Relaxed point defects in Th5Ge3 (P63/mcm)

Each is one defect in a periodic cell, named by the atoms that it adds and removes. Nearby atoms may have rearranged, and its site needn't be the most stable one. Unless it was free, the lattice is the bulk crystal's, which may come from another functional.

One Th vacancy (Ge18Th29), relaxed in r2SCAN:
47
Lattice="8.9942 0 -6.3498 -4.4971 7.7892 -6.3498 4.4971 7.7892 6.3498" pbc="T T T"
Ge 7.258 2.93 -7.969
Th 5.649 9.812 -7.958
Ge 7.249 12.601 -7.985
Ge -1.082 7.788 -7.924
Th 2.177 7.796 -7.949
Th 5.727 5.691 -7.85
Th 0 5.193 -6.327
Th 0.053 10.355 -6.35
Th 7.792 2.114 -4.85
Th 6.929 7.773 -4.85
Th 3.331 9.795 -4.751
Ge 6.203 10.747 -4.776
Ge 1.708 12.622 -4.776
Th 7.84 13.566 -4.751
Ge 1.706 3 -4.714
Ge 6.166 4.821 -4.73
Th 3.321 5.78 -4.741
Th -2.169 7.775 -4.741
Ge 1.046 7.767 -4.714
Ge 10.086 7.828 -4.73
Th 8.994 5.193 -3.321
Th 4.497 2.588 -3.175
Th 0.007 10.39 -3.175
Th 8.987 10.39 -3.175
Th 4.497 12.982 -3.175
Th 0 5.193 -3.029
Ge 7.288 3 -1.636
Ge 2.828 4.821 -1.62
Th 5.673 5.78 -1.609
Ge -1.092 7.828 -1.62
Ge 7.948 7.767 -1.636
Th 11.163 7.775 -1.609
Th 5.663 9.795 -1.599
Ge 2.791 10.747 -1.574
Ge 7.286 12.622 -1.574
Th 1.154 13.566 -1.599
Th 1.202 2.114 -1.5
Th 2.065 7.773 -1.5
Th 8.994 5.193 -0.022
Th 0 10.447 0
Th 8.941 10.355 0
Th 3.267 5.691 1.5
Ge 1.736 2.93 1.62
Th 6.817 7.796 1.599
Ge 10.077 7.788 1.574
Th 3.345 9.812 1.609
Ge 1.745 12.601 1.636

One Ge vacancy (Ge17Th30), relaxed in r2SCAN:
47
Lattice="8.9942 0 -6.3498 -4.4971 7.7892 -6.3498 4.4971 7.7892 6.3498" pbc="T T T"
Ge 7.279 2.971 -7.956
Th 2.194 7.789 -8.039
Ge 7.279 12.607 -7.956
Th 5.672 5.767 -7.94
Ge -1.027 7.789 -7.908
Th 5.672 9.812 -7.94
Th 4.48 2.621 -6.352
Th 0.027 5.211 -6.374
Th 8.984 5.191 -6.355
Th 0.027 10.367 -6.374
Th 8.984 10.387 -6.355
Th 4.48 12.957 -6.352
Th 7.827 2.023 -4.773
Ge 1.713 2.982 -4.766
Ge 6.179 4.823 -4.763
Th 3.306 5.8 -4.755
Th -2.15 7.789 -4.764
Th 6.832 7.789 -4.772
Th 3.306 9.779 -4.755
Ge 6.179 10.755 -4.763
Ge 1.713 12.597 -4.766
Th 7.827 13.555 -4.773
Ge 10.037 7.789 -4.731
Th 4.491 2.61 -3.174
Th 8.982 5.187 -3.181
Th 8.982 10.392 -3.181
Th 4.491 12.969 -3.174
Th 0.017 5.204 -3.146
Th 0.017 10.375 -3.146
Th 1.178 2.023 -1.583
Ge 7.277 2.969 -1.6
Ge 2.784 4.816 -1.564
Th 5.664 5.768 -1.595
Ge -1.031 7.789 -1.621
Ge 7.929 7.789 -1.588
Th 11.144 7.789 -1.597
Th 5.664 9.81 -1.595
Ge 2.784 10.763 -1.564
Ge 7.277 12.61 -1.6
Th 1.178 13.555 -1.583
Th 2.199 7.789 -1.483
Ge 10.039 7.789 1.543
Ge 1.727 2.967 1.582
Th 3.328 5.762 1.582
Th 6.845 7.789 1.593
Th 3.328 9.816 1.582
Ge 1.727 12.611 1.582
